Relaxed structures: Sr2AlTaO6

In Sr2AlTaO6, one Al atom in 4 was replaced by Mo, Pd or Sb. All runs used one cell of 40 atoms, in which the atoms and the lattice relaxed.

Sr2AlTaO6 (Fm-3m), relaxed in SG4 (VASP):
{"group": "Fm-3m", "cell": {"a": 7.777}, "sites": [["Al", "4a", 0, 0, 0], ["O", "24e", 0, 0, 0.2454], ["Sr", "8c", 0.25, 0.25, 0.25], ["Ta", "4b", 0, 0, 0.5]]}

Mo substituting for Al in Sr2AlTaO6 (Fm-3m), 1 in 4, spin-polarized, relaxed in r2SCAN (VASP):
{"group": "C2/m", "cell": {"a": 11.152, "b": 11.127, "c": 7.849, "beta": 90.01}, "sites": [["Al", "2a", 0, 0, 0], ["Al", "4f", 0.25, 0.25, 0.5], ["Mo", "2b", 0, 0.5, 0], ["O", "4i", 0.005, 0, 0.2466], ["O", "4i", 0.026, 0.5, 0.2555], ["O", "8j", 0.1226, 0.1224, 0.9947], ["O", "8j", 0.1266, 0.1265, 0.5051], ["O", "8j", 0.127, 0.3724, 0.5237], ["O", "8j", 0.1275, 0.3722, 0.9726], ["O", "8j", 0.2354, 0.2594, 0.2551], ["Sr", "4i", 0.2446, 0, 0.747], ["Sr", "4i", 0.2455, 0, 0.2522], ["Sr", "8j", 0.0002, 0.2478, 0.7476], ["Ta", "2c", 0, 0, 0.5], ["Ta", "2d", 0, 0.5, 0.5], ["Ta", "4e", 0.25, 0.25, 0]]}

Mo substituting for Al in Sr2AlTaO6 (Fm-3m), 1 in 4, spin-polarized, relaxed in PBEsol (VASP):
{"group": "C2/m", "cell": {"a": 11.117, "b": 11.087, "c": 7.82, "beta": 90.0}, "sites": [["Al", "2a", 0, 0, 0], ["Al", "4f", 0.25, 0.25, 0.5], ["Mo", "2b", 0, 0.5, 0], ["O", "4i", 0.0071, 0, 0.2465], ["O", "4i", 0.0269, 0.5, 0.2537], ["O", "8j", 0.1226, 0.1224, 0.9924], ["O", "8j", 0.1266, 0.3731, 0.9718], ["O", "8j", 0.1267, 0.1266, 0.5072], ["O", "8j", 0.127, 0.3724, 0.5253], ["O", "8j", 0.2336, 0.2591, 0.2551], ["Sr", "4i", 0.2444, 0, 0.7472], ["Sr", "4i", 0.2457, 0, 0.2522], ["Sr", "8j", 0.0002, 0.2479, 0.7477], ["Ta", "2c", 0, 0, 0.5], ["Ta", "2d", 0, 0.5, 0.5], ["Ta", "4e", 0.25, 0.25, 0]]}

Pd substituting for Al in Sr2AlTaO6 (Fm-3m), 1 in 4, spin-polarized, relaxed in r2SCAN (VASP):
40
Lattice="-7.8564 0.0088 -0.0087 0.0087 0.0088 7.8541 -0.0088 7.8555 0.0088" pbc="T T T"
Ta -3.934 0.007 0.002
Pd -0.006 0.003 0.006
O -3.773 2.008 0.033
Al -3.938 3.935 0.006
Ta -0.01 3.931 0.01
O -2.011 4.094 0.048
O -5.851 0.2 0.187
O -7.681 5.856 0.19
O -3.972 3.968 1.941
O -0.195 0.189 2.015
Sr -5.882 2.002 2.005
Sr -1.995 2.012 1.985
O -7.833 3.781 2.002
Sr -5.862 5.887 1.995
Sr -1.97 5.904 1.97
O -3.778 7.827 2.011
O -0.047 5.863 3.78
O -5.866 7.839 3.771
Al -3.93 0.012 3.929
Ta -0.001 0.007 3.933
O -3.964 1.947 3.897
Ta -3.934 3.939 3.933
O -1.942 3.902 3.902
Al -0.006 3.935 3.937
O -5.926 3.977 3.964
O -3.904 5.931 3.969
O -2.002 0.039 4.095
O -7.821 2.016 4.086
O -4.09 0.052 5.856
Sr -5.897 1.975 5.896
Sr -2.006 1.991 5.871
O -3.896 3.91 5.925
O -0.035 4.098 5.864
Sr -5.873 5.866 5.882
Sr -1.986 5.877 5.861
O -7.673 7.69 5.851
O -0.187 2.023 7.676
O -2.017 7.679 7.679
O -5.857 3.785 7.818
O -4.095 5.871 7.833

Pd substituting for Al in Sr2AlTaO6 (Fm-3m), 1 in 4, spin-polarized, relaxed in PBEsol (VASP):
40
Lattice="-7.8281 0.0117 -0.0115 0.0115 0.0117 7.8314 -0.0117 7.8305 0.0117" pbc="T T T"
Ta -3.92 0.009 0
Pd -0.006 0.003 0.006
O -3.736 2.002 0.042
Al -3.926 3.924 0.006
Ta -0.012 3.918 0.012
O -2.004 4.106 0.059
O -5.837 0.226 0.203
O -7.632 5.846 0.217
O -3.969 3.969 1.935
O -0.214 0.215 2.005
Sr -5.862 2.002 2.005
Sr -1.992 2.013 1.979
O -7.798 3.746 1.994
Sr -5.836 5.872 1.994
Sr -1.958 5.892 1.959
O -3.747 7.792 2.005
O -0.06 5.846 3.746
O -5.847 7.808 3.74
Al -3.914 0.015 3.916
Ta 0 0.009 3.922
O -3.96 1.943 3.873
Ta -3.92 3.93 3.922
O -1.934 3.88 3.883
Al -0.006 3.924 3.928
O -5.906 3.98 3.961
O -3.88 5.916 3.971
O -1.993 0.051 4.103
O -7.78 2.013 4.097
O -4.092 0.068 5.839
Sr -2.004 1.987 5.849
O -0.042 4.113 5.85
Sr -1.978 5.858 5.838
O -7.626 7.644 5.838
Sr -5.882 1.967 5.885
O -3.871 3.891 5.909
Sr -5.847 5.846 5.865
O -0.207 2.014 7.627
O -2.003 7.633 7.64
O -5.836 3.754 7.784
O -4.104 5.858 7.801

Sb substituting for Al in Sr2AlTaO6 (Fm-3m), 1 in 4, relaxed in r2SCAN (VASP):
{"group": "R3", "cell": {"a": 11.268, "c": 13.485}, "sites": [["Al", "9b", 0.1668, 0.8321, 0.336], ["O", "9b", 0.0038, 0.7353, 0.7426], ["O", "9b", 0.0058, 0.7713, 0.2434], ["O", "9b", 0.051, 0.8887, 0.9146], ["O", "9b", 0.0711, 0.4008, 0.9259], ["O", "9b", 0.079, 0.167, 0.4157], ["O", "9b", 0.1176, 0.4317, 0.4278], ["O", "9b", 0.1693, 0.0899, 0.5844], ["O", "9b", 0.1873, 0.4611, 0.7371], ["Sb", "3a", 0, 0, 0.0097], ["Sr", "3a", 0, 0, 0.2582], ["Sr", "3a", 0, 0, 0.7532], ["Sr", "9b", 0.0091, 0.5053, 0.2493], ["Sr", "9b", 0.1708, 0.8246, 0.0855], ["Ta", "3a", 0, 0, 0.5026], ["Ta", "9b", 0.0045, 0.4996, 0.5004]]}

Sb substituting for Al in Sr2AlTaO6 (Fm-3m), 1 in 4, relaxed in PBEsol (VASP):
{"group": "R3", "cell": {"a": 11.237, "c": 13.453}, "sites": [["Al", "9b", 0.1666, 0.8322, 0.336], ["O", "9b", 0.005, 0.7338, 0.7416], ["O", "9b", 0.0065, 0.7738, 0.2427], ["O", "9b", 0.0486, 0.8855, 0.9136], ["O", "9b", 0.0704, 0.3994, 0.9265], ["O", "9b", 0.0783, 0.1669, 0.4159], ["O", "9b", 0.1189, 0.433, 0.4283], ["O", "9b", 0.1696, 0.0907, 0.5846], ["O", "9b", 0.1851, 0.4622, 0.737], ["Sb", "3a", 0, 0, 0.0099], ["Sr", "3a", 0, 0, 0.259], ["Sr", "3a", 0, 0, 0.7539], ["Sr", "9b", 0.0091, 0.5041, 0.2499], ["Sr", "9b", 0.1708, 0.8236, 0.0856], ["Ta", "3a", 0, 0, 0.5031], ["Ta", "9b", 0.004, 0.4996, 0.5005]]}

Sb substituting for Al in Sr2AlTaO6 (Fm-3m), 1 in 4, relaxed in SG4 (VASP):
{"group": "R3", "cell": {"a": 11.237, "c": 13.448}, "sites": [["Al", "9b", 0.1665, 0.8322, 0.3359], ["O", "9b", 0.0044, 0.7343, 0.7421], ["O", "9b", 0.0063, 0.773, 0.243], ["O", "9b", 0.0496, 0.8865, 0.9141], ["O", "9b", 0.0708, 0.4001, 0.9261], ["O", "9b", 0.0784, 0.1669, 0.4158], ["O", "9b", 0.1183, 0.4325, 0.428], ["O", "9b", 0.1696, 0.0905, 0.5846], ["O", "9b", 0.1862, 0.462, 0.7366], ["Sb", "3a", 0, 0, 0.0104], ["Sr", "3a", 0, 0, 0.2589], ["Sr", "3a", 0, 0, 0.7537], ["Sr", "9b", 0.009, 0.5044, 0.2497], ["Sr", "9b", 0.1708, 0.8241, 0.0856], ["Ta", "3a", 0, 0, 0.5029], ["Ta", "9b", 0.0042, 0.4997, 0.5005]]}
